Relaxed structures from a DFT study of Cl on As's site in In3AlAs4 (P-43m)

They can include metastable forms and reference structures, such as a clean host or a free molecule. Learned potentials proposed many of the starting structures, and made any amorphous part.

A periodic cell (Al6As23ClIn18), relaxed in HSE06:
48
Lattice="-5.9727 -5.9727 5.9727 -5.9727 5.9727 5.9727 -5.9727 0 -11.9455" pbc="T T T"
In -9.055 -0.137 -8.833
As -7.5 1.417 -7.366
As -10.39 -1.667 -7.106
Al -5.866 0.035 -6.11
Al -11.901 -0.056 -5.956
In -9.021 3.015 -5.917
In -8.743 -3.385 -5.492
Cl -11.552 -4.622 -4.62
As -7.245 -1.389 -4.632
As -4.556 1.491 -4.619
As -10.536 1.431 -4.511
In -8.836 0.014 -3.106
In -3.058 -0.001 -3.106
In -5.883 -2.92 -2.992
In -11.882 3.087 -2.966
In -14.97 0.097 -2.919
In -12.246 -2.723 -2.735
As -10.331 4.816 -1.725
As -10.348 -1.443 -1.499
As -7.375 1.451 -1.464
As -16.547 -1.364 -1.367
As -4.481 -1.403 -1.41
As -13.28 1.454 -1.441
In -8.973 3.104 -0.174
Al -0.39 -0.139 -0.117
Al -11.83 -0.018 -0.087
In -8.844 -3.024 -0.01
Al -5.958 0.019 0.005
As -13.303 -1.409 1.345
As -10.463 1.503 1.341
As -7.356 -1.429 1.449
As -7.417 4.524 1.4
As -4.552 1.395 1.522
In -14.711 0.474 2.573
In -8.943 0.04 2.926
In -11.928 -2.94 2.968
In -5.992 3.014 3.017
In -5.937 -2.927 3.098
As -7.541 -4.53 4.429
As -10.476 -1.41 4.53
As -13.245 1.45 4.532
As -7.378 1.39 4.552
In -9.008 -3.035 6
Al -11.927 -0.026 5.982
In -9.024 2.864 5.972
As -7.51 -1.366 7.402
As -7.56 4.421 7.444
As -10.598 1.427 7.464

A periodic cell (Al6As23ClIn18, charge -2), relaxed in HSE06:
48
Lattice="-5.9727 -5.9727 5.9727 -5.9727 5.9727 5.9727 -5.9727 0 -11.9455" pbc="T T T"
In -9.017 -0.087 -8.865
As -7.502 1.463 -7.385
As -10.351 -1.634 -7.166
Al -5.982 0.043 -6.075
Al -11.892 -0.124 -5.908
In -8.96 3.062 -5.902
In -8.676 -3.286 -5.545
Cl -11.332 -4.679 -5.375
As -7.265 -1.316 -4.492
As -10.508 1.441 -4.535
As -13.154 -1.643 -4.387
In -9.19 -5.03 -3.221
In -3.222 0.004 -3.208
In -14.815 -0.098 -3.002
In -8.914 0.054 -2.975
In -11.877 3.055 -2.98
In -5.943 -2.943 -2.907
In -11.512 -3.286 -2.711
As -10.42 4.796 -1.639
As -13.307 1.443 -1.481
As -4.496 -1.407 -1.387
As -7.375 1.51 -1.424
As -10.427 -1.299 -1.31
In -9.045 3.093 -0.133
Al -11.967 0.032 0.049
Al -5.957 0.037 0.001
In -8.842 -2.888 0.058
As -10.631 -4.382 1.303
As -4.5 1.399 1.437
As -10.511 1.515 1.429
As -7.459 4.518 1.412
As -7.29 -1.387 1.531
As -13.568 -1.178 1.531
In -12.044 -2.831 2.935
In -6.008 2.905 2.941
In -8.971 0.031 2.983
In -5.885 -3.009 3.111
As -7.656 -4.569 4.284
As -4.579 4.47 4.453
As -10.492 -1.437 4.573
As -7.371 1.357 4.59
As -13.328 1.467 4.615
Al -6.41 5.696 5.553
In -8.867 -2.989 6.019
Al -11.948 -0.018 6.002
In -8.997 2.879 6.002
As -7.497 4.47 7.396
As -10.509 1.349 7.476

A periodic cell (Al6As23ClIn18, charge -4), relaxed in HSE06:
48
Lattice="-5.9727 -5.9727 5.9727 -5.9727 5.9727 5.9727 -5.9727 0 -11.9455" pbc="T T T"
In -8.938 -0.026 -8.861
As -7.268 1.566 -7.603
As -10.386 -1.521 -7.247
Al -5.937 0.084 -6.145
In -8.875 2.918 -5.997
Al -11.922 -0.069 -5.947
Cl -11.192 -4.858 -5.505
In -9.004 -2.997 -5.215
As -7.203 -1.18 -4.472
As -10.517 1.44 -4.534
As -13.226 -1.542 -4.439
In -3.174 -0.009 -3.188
In -11.207 -3.071 -3.117
In -5.986 -2.916 -2.918
In -14.801 -0.046 -2.912
In -8.934 0.068 -2.932
In -11.984 2.893 -2.881
As -10.464 4.625 -1.583
As -4.507 -1.406 -1.392
As -7.361 1.515 -1.388
As -10.477 -1.249 -1.262
As -13.528 1.538 -1.226
In -9.082 3.015 -0.069
In -8.847 -2.84 0.046
Al -5.945 0.041 0.001
Al -12.045 0.054 0.093
As -10.546 -4.421 1.28
As -4.474 1.386 1.407
As -7.454 4.509 1.386
As -7.296 -1.35 1.532
As -13.548 -1.317 1.51
As -10.556 1.478 1.498
In -15.161 0.649 2.79
In -12.007 -2.911 2.907
In -6.002 2.885 2.88
In -8.986 0.022 3.014
In -5.896 -2.982 3.103
As -7.627 -4.582 4.326
As -4.563 4.376 4.423
As -10.53 -1.44 4.564
As -7.401 1.41 4.568
As -13.33 1.48 4.638
Al -6.406 5.575 5.529
In -8.888 -2.95 6.011
Al -11.943 0.028 6.011
In -9.027 2.894 6.02
As -7.483 4.422 7.425
As -10.51 1.355 7.514

A periodic cell (Al6As23ClIn18, charge -3, net moment 1 μB), relaxed in HSE06:
48
Lattice="-5.9727 -5.9727 5.9727 -5.9727 5.9727 5.9727 -5.9727 0 -11.9455" pbc="T T T"
In -8.996 -0.074 -8.87
As -7.43 1.492 -7.462
As -10.368 -1.6 -7.203
Al -5.979 0.045 -6.1
Al -11.9 -0.106 -5.926
In -8.922 3.022 -5.936
Cl -11.425 -4.617 -5.416
In -8.803 -3.235 -5.445
As -7.26 -1.286 -4.495
As -10.503 1.439 -4.543
As -13.179 -1.61 -4.411
In -3.212 -0.023 -3.233
In -14.814 -0.08 -2.997
In -8.921 0.047 -2.965
In -5.968 -2.931 -2.903
In -11.905 2.992 -2.946
In -11.409 -3.215 -2.829
As -10.438 4.717 -1.607
As -4.501 -1.401 -1.392
As -13.385 1.464 -1.41
As -7.367 1.506 -1.42
As -10.443 -1.264 -1.277
In -9.066 3.042 -0.109
In -8.843 -2.879 0.043
Al -5.954 0.045 0.002
Al -12 0.043 0.072
As -10.602 -4.412 1.273
As -4.495 1.401 1.434
As -7.449 4.502 1.388
As -7.299 -1.373 1.524
As -13.554 -1.234 1.533
As -10.535 1.5 1.467
In -15.198 0.81 2.744
In -12.017 -2.871 2.912
In -5.998 2.916 2.937
In -8.979 0.025 2.993
In -5.899 -2.999 3.097
As -7.672 -4.579 4.266
As -4.571 4.469 4.463
As -10.503 -1.444 4.563
As -7.379 1.375 4.58
As -13.348 1.457 4.602
Al -6.418 5.685 5.546
In -8.876 -2.979 6.011
Al -11.951 -0.003 5.985
In -9.002 2.891 6.001
As -7.482 4.456 7.403
As -10.515 1.358 7.473

A periodic cell (Al6As23ClIn18, charge -1, net moment 1 μB), relaxed in HSE06:
48
Lattice="-5.9727 -5.9727 5.9727 -5.9727 5.9727 5.9727 -5.9727 0 -11.9455" pbc="T T T"
In -9.006 -0.069 -8.888
As -7.46 1.458 -7.402
As -10.386 -1.594 -7.202
Al -5.983 0.031 -6.054
Al -11.902 -0.09 -5.916
In -8.955 3.063 -5.918
In -8.755 -3.191 -5.624
Cl -11.305 -4.675 -5.318
As -7.282 -1.353 -4.475
As -10.507 1.449 -4.534
As -13.191 -1.602 -4.418
In -3.207 0.01 -3.185
In -14.829 -0.078 -2.986
In -8.922 0.05 -2.983
In -11.889 3.062 -2.978
In -5.931 -2.975 -2.906
In -11.587 -3.177 -2.781
As -10.434 4.786 -1.617
As -4.502 -1.415 -1.399
As -13.319 1.444 -1.442
As -7.385 1.495 -1.432
As -10.405 -1.33 -1.315
In -9.014 3.098 -0.123
Al -11.951 0.024 0.048
Al -5.962 0.024 -0.005
In -8.842 -2.93 0.067
As -10.639 -4.394 1.328
As -4.512 1.398 1.436
As -10.493 1.509 1.416
As -7.453 4.528 1.426
As -7.305 -1.398 1.519
As -13.542 -1.195 1.517
In -15.11 0.805 2.791
In -6.009 2.911 2.943
In -12.035 -2.834 2.965
In -8.962 0.03 2.98
In -5.899 -3.011 3.088
As -7.635 -4.57 4.305
As -4.573 4.473 4.456
As -10.481 -1.428 4.573
As -13.308 1.445 4.631
As -7.375 1.369 4.584
Al -6.389 5.701 5.574
In -8.886 -3 6.01
Al -11.928 -0.029 6.021
In -8.999 2.887 5.992
As -7.497 4.471 7.395
As -10.497 1.359 7.479

A periodic cell (Al6As23ClIn18, charge +2), relaxed in DD-RSH-CAM:
48
Lattice="-5.9727 -5.9727 5.9727 -5.9727 5.9727 5.9727 -5.9727 0 -11.9455" pbc="T T T"
As -7.402 -1.421 -10.5
As -7.423 1.376 -7.403
In -8.772 -2.813 -6.166
Al -11.947 0.022 -5.968
In -8.988 2.967 -5.985
Al -5.946 0.026 -5.946
Cl -10.626 -4.636 -4.65
As -7.37 -1.415 -4.507
As -10.512 1.415 -4.541
As -4.53 1.432 -4.521
In -8.947 0.025 -2.985
In -2.978 -0.016 -2.975
In -11.946 2.971 -3.013
In -12.141 -2.812 -2.812
As -13.368 1.378 -1.455
As -16.487 -1.419 -1.425
As -10.469 -1.417 -1.411
As -4.54 -1.419 -1.42
As -7.397 1.44 -1.435
As -10.557 4.537 -1.43
In -8.954 -3 0.036
Al -11.906 0.026 0.014
Al -5.982 0.001 -0.004
In -8.937 2.996 0
As -13.364 -1.443 1.37
As -7.396 -1.43 1.426
As -10.48 1.434 1.429
As -4.576 1.437 1.438
As -7.397 4.565 1.421
In -5.985 -3.017 2.95
In -11.939 -2.984 2.987
In -8.94 -0.011 2.991
In -3.035 -0.009 2.958
In -11.886 2.981 2.982
In -5.999 3.002 2.988
In -14.742 -0.188 3.157
As -7.401 -4.531 4.545
As -10.519 -1.421 4.532
As -4.597 -1.443 4.537
As -7.396 1.429 4.544
As -13.345 1.474 4.554
Al -6.036 5.926 5.92
In -9.007 -3.017 5.952
Al -11.927 -0.001 5.972
In -8.942 2.997 5.952
As -7.424 -1.441 7.349
As -10.5 1.442 7.377
In -8.992 -0.011 8.922

A periodic cell (Al6As23ClIn18, charge +1, net moment 1 μB), relaxed in DD-RSH-CAM:
48
Lattice="-5.9727 -5.9727 5.9727 -5.9727 5.9727 5.9727 -5.9727 0 -11.9455" pbc="T T T"
As -7.468 1.403 -7.4
As -10.463 -1.556 -7.242
Al -11.931 -0.018 -5.967
Al -5.891 0.055 -6.045
In -9.022 2.984 -5.967
In -8.771 -3.092 -5.806
Cl -11.115 -4.682 -4.614
As -7.268 -1.358 -4.562
As -4.548 1.488 -4.57
As -10.538 1.427 -4.53
In -8.887 0.037 -3.057
In -3.029 0.009 -3.045
In -11.914 3.048 -2.988
In -12.199 -2.772 -2.795
As -10.425 4.691 -1.583
As -10.4 -1.433 -1.481
As -13.316 1.414 -1.466
As -4.504 -1.4 -1.41
As -7.39 1.452 -1.444
Al -0.272 -0.114 -0.099
Al -11.862 -0.001 -0.063
In -8.963 3.051 -0.084
In -8.9 -2.987 0.021
Al -5.974 0.014 0
As -13.332 -1.432 1.323
As -7.373 -1.417 1.448
As -10.488 1.471 1.379
As -7.422 4.551 1.412
As -1.535 -1.497 1.455
As -4.577 1.42 1.486
In -14.727 0.153 2.858
In -5.96 -2.958 3.038
In -11.952 -2.947 2.984
In -3.068 -0.073 3.034
In -8.953 0.027 2.954
In -11.865 3.036 2.983
In -6.01 3.017 3.002
As -7.487 -4.52 4.489
As -10.507 -1.405 4.53
As -7.392 1.41 4.545
As -13.283 1.496 4.559
In -9.028 -3.023 5.978
Al -11.939 -0.014 5.98
In -8.998 2.918 5.962
As -7.481 -1.402 7.367
As -10.568 1.437 7.426
In -9.002 0.046 8.969
As -10.555 -1.386 10.544

A periodic cell (Al6As23ClIn18), relaxed in DD-RSH-CAM:
48
Lattice="-5.9727 -5.9727 5.9727 -5.9727 5.9727 5.9727 -5.9727 0 -11.9455" pbc="T T T"
In -9.057 -0.14 -8.83
As -7.497 1.414 -7.366
As -10.388 -1.668 -7.097
Al -5.864 0.036 -6.114
Al -11.9 -0.057 -5.956
In -9.021 3.013 -5.916
In -8.755 -3.383 -5.491
Cl -11.55 -4.622 -4.62
As -7.243 -1.389 -4.644
As -4.562 1.491 -4.622
As -10.541 1.428 -4.512
In -8.833 0.012 -3.111
In -3.059 -0.001 -3.108
In -5.886 -2.919 -2.992
In -11.881 3.089 -2.963
In -14.969 0.099 -2.918
In -12.239 -2.728 -2.741
As -10.329 4.823 -1.727
As -10.345 -1.442 -1.499
As -7.374 1.447 -1.461
As -16.546 -1.356 -1.359
As -4.482 -1.4 -1.405
As -13.279 1.456 -1.436
In -8.976 3.104 -0.178
Al -0.389 -0.135 -0.113
Al -11.83 -0.02 -0.091
In -8.841 -3.027 -0.011
Al -5.958 0.02 0.006
As -13.303 -1.404 1.343
As -10.469 1.502 1.335
As -7.353 -1.426 1.446
As -7.415 4.523 1.397
As -4.555 1.392 1.524
In -14.722 0.476 2.573
In -8.944 0.042 2.924
In -11.931 -2.938 2.97
In -5.989 3.018 3.021
In -5.935 -2.923 3.101
As -7.537 -4.531 4.43
As -10.476 -1.407 4.533
As -13.243 1.441 4.532
As -7.373 1.386 4.554
In -9.008 -3.037 6.002
Al -11.928 -0.029 5.983
In -9.024 2.86 5.972
As -7.507 -1.364 7.398
As -7.558 4.423 7.443
As -10.604 1.424 7.464

A periodic cell (Al6As23ClIn18, charge -2), relaxed in DD-RSH-CAM:
48
Lattice="-5.9727 -5.9727 5.9727 -5.9727 5.9727 5.9727 -5.9727 0 -11.9455" pbc="T T T"
In -9.019 -0.089 -8.864
As -7.501 1.466 -7.388
As -10.349 -1.635 -7.157
Al -5.982 0.045 -6.083
Al -11.891 -0.127 -5.907
In -8.958 3.063 -5.898
In -8.681 -3.285 -5.543
Cl -11.331 -4.678 -5.372
As -7.262 -1.312 -4.499
As -10.512 1.438 -4.539
As -13.145 -1.645 -4.385
In -9.192 -5.038 -3.223
In -3.229 0.004 -3.214
In -14.813 -0.1 -3.003
In -8.915 0.053 -2.977
In -11.874 3.057 -2.978
In -5.946 -2.944 -2.906
In -11.51 -3.285 -2.716
As -10.417 4.803 -1.642
As -13.309 1.445 -1.48
As -4.496 -1.405 -1.383
As -7.372 1.506 -1.422
As -10.433 -1.296 -1.308
In -9.047 3.093 -0.137
Al -11.973 0.034 0.05
Al -5.955 0.037 0.002
In -8.84 -2.888 0.056
As -10.639 -4.379 1.293
As -4.5 1.397 1.435
As -10.516 1.513 1.425
As -7.458 4.518 1.411
As -7.284 -1.385 1.531
As -13.57 -1.171 1.534
In -12.046 -2.83 2.935
In -6.008 2.905 2.943
In -8.972 0.031 2.982
In -5.882 -3.009 3.115
As -7.657 -4.572 4.283
As -4.579 4.475 4.458
As -10.492 -1.437 4.577
As -7.367 1.352 4.595
As -13.329 1.455 4.616
Al -6.407 5.701 5.555
In -8.863 -2.988 6.021
Al -11.948 -0.022 6.003
In -8.995 2.879 6.005
As -7.491 4.476 7.396
As -10.512 1.344 7.476

A periodic cell (Al6As23ClIn18, charge -4), relaxed in DD-RSH-CAM:
48
Lattice="-5.9727 -5.9727 5.9727 -5.9727 5.9727 5.9727 -5.9727 0 -11.9455" pbc="T T T"
In -8.936 -0.027 -8.858
As -7.261 1.573 -7.613
As -10.378 -1.525 -7.237
Al -5.936 0.087 -6.158
In -8.871 2.916 -5.998
Al -11.918 -0.075 -5.944
Cl -11.19 -4.853 -5.501
In -9.003 -2.996 -5.213
As -7.2 -1.175 -4.484
As -10.521 1.44 -4.539
As -13.216 -1.545 -4.432
In -3.178 -0.011 -3.191
In -11.205 -3.068 -3.117
In -5.992 -2.918 -2.921
In -14.797 -0.046 -2.91
In -8.938 0.065 -2.935
In -11.985 2.89 -2.878
As -10.461 4.632 -1.593
As -4.509 -1.407 -1.39
As -7.36 1.511 -1.387
As -10.489 -1.246 -1.259
As -13.536 1.543 -1.217
In -9.085 3.014 -0.073
In -8.847 -2.84 0.043
Al -5.944 0.041 0
Al -12.055 0.056 0.096
As -10.552 -4.422 1.271
As -4.473 1.382 1.405
As -7.452 4.509 1.383
As -13.556 -1.311 1.513
As -7.29 -1.348 1.531
As -10.56 1.474 1.495
In -15.163 0.65 2.787
In -12.01 -2.911 2.904
In -6.001 2.885 2.882
In -8.986 0.021 3.016
In -5.893 -2.982 3.107
As -7.626 -4.583 4.328
As -4.562 4.38 4.43
As -10.534 -1.441 4.567
As -7.395 1.405 4.574
As -13.333 1.47 4.636
Al -6.402 5.581 5.532
In -8.885 -2.948 6.014
Al -11.944 0.026 6.011
In -9.024 2.893 6.024
As -7.474 4.427 7.427
As -10.513 1.349 7.514

A periodic cell (Al6As23ClIn18, charge -3, net moment 1 μB), relaxed in DD-RSH-CAM:
48
Lattice="-5.9727 -5.9727 5.9727 -5.9727 5.9727 5.9727 -5.9727 0 -11.9455" pbc="T T T"
In -8.996 -0.077 -8.868
As -7.427 1.497 -7.47
As -10.363 -1.604 -7.192
Al -5.981 0.047 -6.111
Al -11.897 -0.111 -5.923
In -8.92 3.023 -5.935
Cl -11.424 -4.615 -5.414
In -8.808 -3.234 -5.44
As -7.258 -1.283 -4.504
As -10.507 1.438 -4.548
As -13.168 -1.613 -4.407
In -3.218 -0.024 -3.238
In -14.812 -0.084 -2.998
In -8.924 0.045 -2.968
In -5.971 -2.932 -2.903
In -11.903 2.992 -2.944
In -11.405 -3.213 -2.833
As -10.435 4.725 -1.612
As -4.502 -1.399 -1.388
As -13.391 1.467 -1.406
As -7.365 1.502 -1.419
As -10.452 -1.261 -1.275
In -9.068 3.042 -0.113
In -8.842 -2.879 0.041
Al -5.953 0.046 0.003
Al -12.008 0.045 0.073
As -10.61 -4.412 1.263
As -4.495 1.398 1.433
As -7.447 4.501 1.385
As -7.294 -1.371 1.524
As -13.559 -1.226 1.537
As -10.54 1.498 1.463
In -15.2 0.805 2.743
In -12.018 -2.87 2.91
In -5.997 2.917 2.94
In -8.98 0.026 2.993
In -5.895 -2.998 3.101
As -7.673 -4.58 4.265
As -4.572 4.476 4.47
As -10.504 -1.445 4.567
As -13.349 1.446 4.601
As -7.374 1.369 4.586
Al -6.417 5.691 5.548
In -8.872 -2.978 6.016
Al -11.95 -0.006 5.985
In -8.999 2.891 6.003
As -7.474 4.461 7.403
As -10.518 1.353 7.472

A periodic cell (Al6As23ClIn18, charge -1, net moment 1 μB), relaxed in DD-RSH-CAM:
48
Lattice="-5.9727 -5.9727 5.9727 -5.9727 5.9727 5.9727 -5.9727 0 -11.9455" pbc="T T T"
In -9.007 -0.07 -8.886
As -7.457 1.461 -7.405
As -10.384 -1.595 -7.193
Al -5.984 0.032 -6.061
Al -11.901 -0.092 -5.914
In -8.953 3.063 -5.916
In -8.761 -3.193 -5.616
Cl -11.304 -4.677 -5.317
As -7.278 -1.35 -4.482
As -10.51 1.447 -4.537
As -13.182 -1.604 -4.417
In -3.214 0.01 -3.191
In -14.825 -0.079 -2.986
In -8.924 0.047 -2.985
In -11.888 3.063 -2.976
In -5.934 -2.976 -2.905
In -11.579 -3.179 -2.788
As -10.431 4.794 -1.62
As -4.503 -1.413 -1.395
As -13.321 1.447 -1.438
As -7.382 1.491 -1.43
As -10.412 -1.327 -1.312
In -9.015 3.099 -0.127
Al -11.957 0.025 0.049
Al -5.961 0.024 -0.005
In -8.841 -2.93 0.066
As -10.648 -4.391 1.32
As -4.513 1.396 1.433
As -10.497 1.508 1.41
As -7.452 4.529 1.425
As -7.3 -1.396 1.519
As -13.545 -1.188 1.52
In -15.114 0.803 2.788
In -6.009 2.911 2.945
In -12.038 -2.831 2.965
In -8.963 0.031 2.978
In -5.896 -3.011 3.092
As -7.636 -4.573 4.304
As -4.573 4.479 4.461
As -10.482 -1.428 4.577
As -13.309 1.434 4.631
As -7.371 1.364 4.588
Al -6.388 5.704 5.575
In -8.882 -3 6.012
Al -11.928 -0.032 6.022
In -8.998 2.886 5.995
As -7.492 4.476 7.395
As -10.5 1.354 7.478

A periodic cell (Al6As23ClIn18, charge +1, atomic moments summing to 0.5 μB), relaxed in r2SCAN+rVV10:
48
Lattice="-5.9727 -5.9727 5.9727 -5.9727 5.9727 5.9727 -5.9727 0 -11.9455" pbc="T T T"
As -7.474 1.377 -7.383
As -10.549 4.565 -7.357
As -10.469 -1.557 -7.258
Al -5.913 0.017 -6.02
Al -11.924 -0.038 -5.949
In -9.018 2.972 -5.939
In -8.773 -3.066 -5.849
Cl -11.133 -4.619 -4.68
As -4.566 1.457 -4.556
As -7.293 -1.39 -4.518
As -10.538 1.406 -4.512
In -8.909 0.019 -3.015
In -3.037 -0.02 -3.043
In -11.909 3.026 -2.964
In -5.981 2.996 -2.969
In -12.194 -2.796 -2.767
As -10.432 4.675 -1.557
As -10.409 -1.452 -1.436
As -4.509 -1.425 -1.404
As -13.322 1.389 -1.445
As -7.392 1.429 -1.417
Al -0.262 -0.111 -0.1
In -8.969 3.034 -0.068
In -8.902 -3.019 0.05
Al -11.874 -0.021 -0.019
Al -5.967 -0.009 0.015
As -13.343 -1.445 1.369
As -10.482 1.45 1.399
As -7.419 4.523 1.427
As -7.374 -1.434 1.457
As -4.567 1.415 1.483
In -14.749 0.162 2.885
In -5.963 -2.979 3.038
In -3.062 -0.08 3.023
In -8.94 0.008 2.975
In -11.872 2.994 3.007
In -6.001 2.992 3.017
As -7.496 -4.541 4.481
As -10.514 -1.416 4.536
As -7.381 1.395 4.568
As -13.278 1.464 4.599
In -9.017 -3.029 5.974
Al -11.937 -0.028 6.005
In -8.984 2.912 5.974
As -7.467 -1.427 7.385
As -10.552 1.424 7.443
As -7.482 4.469 7.439
In -8.998 0.019 8.98
